Relaxed crystal structures

Na3Sc2V3O12 (Ia-3d), relaxed in r2SCAN:
{"group": "Ia-3d", "cell": {"a": 12.571}, "sites": [["Na", "24c", 0.125, 0, 0.25], ["Sc", "16a", 0, 0, 0], ["V", "24d", 0.375, 0, 0.25], ["O", "96h", 0.041, 0.0487, 0.6543]]}

Mg3Sc2Si3O12 (Pnma), relaxed in r2SCAN:
{"group": "Pbnm", "cell": {"a": 4.822, "b": 10.394, "c": 17.896}, "sites": [["Mg", "8d", 0.0008, -0.0045, 0.1635], ["Mg", "4c", 0.0086, 0.719, 0.25], ["Sc", "8d", 0.9948, 0.2718, 0.0816], ["Si", "8d", 0.4337, 0.0918, 0.086], ["Si", "4c", 0.5741, 0.9056, 0.25], ["O", "8d", 0.7647, 0.1001, 0.0916], ["O", "4c", 0.238, 0.9044, 0.25], ["O", "8d", 0.1905, 0.4467, 0.0889], ["O", "4c", 0.7801, 0.5485, 0.25], ["O", "8d", 0.3084, 0.177, 0.0171], ["O", "8d", 0.2682, 0.1608, 0.1573], ["O", "8d", 0.728, 0.8343, 0.1785]]}

Mg3Sc2Si3O12 (P21/c), relaxed in r2SCAN:
{"group": "P2_1/c", "cell": {"a": 17.919, "b": 4.819, "c": 10.392, "beta": 89.55}, "sites": [["Mg", "2a", 0, 0, 0], ["Mg", "2b", 0.5, 0, 0], ["Mg", "4e", 0.3304, 0.0002, 0.0039], ["Mg", "4e", 0.4183, 0.9931, 0.2783], ["Sc", "4e", 0.0866, 0.9933, 0.2745], ["Sc", "4e", 0.2492, 0.0055, 0.728], ["Si", "4e", 0.082, 0.4337, 0.0927], ["Si", "4e", 0.254, 0.5664, 0.9078], ["Si", "4e", 0.4179, 0.4264, 0.0932], ["O", "4e", 0.0754, 0.7646, 0.1026], ["O", "4e", 0.0795, 0.1908, 0.4483], ["O", "4e", 0.1503, 0.3087, 0.1786], ["O", "4e", 0.0105, 0.2656, 0.1629], ["O", "4e", 0.2593, 0.2353, 0.8996], ["O", "4e", 0.2562, 0.8094, 0.553], ["O", "4e", 0.1853, 0.6914, 0.8231], ["O", "4e", 0.3253, 0.732, 0.8383], ["O", "4e", 0.4172, 0.7629, 0.093], ["O", "4e", 0.4177, 0.2198, 0.4495], ["O", "4e", 0.346, 0.2726, 0.1641], ["O", "4e", 0.4894, 0.2763, 0.1625]]}

Mg3Sc2Si3O12 (I-42d), relaxed in r2SCAN:
{"group": "I-42d", "cell": {"a": 6.735, "c": 18.564}, "sites": [["Mg", "8d", 0.2443, 0.25, 0.125], ["Mg", "4b", 0, 0, 0.5], ["Sc", "8c", 0, 0, 0.225], ["Si", "4a", 0, 0, 0], ["Si", "8d", 0.6514, 0.25, 0.125], ["O", "16e", 0.0546, 0.2033, 0.044], ["O", "16e", 0.4958, 0.2785, 0.1939], ["O", "16e", 0.238, 0.5466, 0.1004]]}

Mg3Sc2Si3O12 (I-42d), relaxed in r2SCAN:
{"group": "I-42d", "cell": {"a": 6.744, "c": 18.795}, "sites": [["Sc", "8d", 0.2331, 0.25, 0.125], ["Mg", "4b", 0, 0, 0.5], ["Mg", "8c", 0, 0, 0.2306], ["Si", "4a", 0, 0, 0], ["Si", "8d", 0.6541, 0.25, 0.125], ["O", "16e", 0.0526, 0.2057, 0.0418], ["O", "16e", 0.4973, 0.2755, 0.1931], ["O", "16e", 0.2311, 0.5489, 0.1014]]}
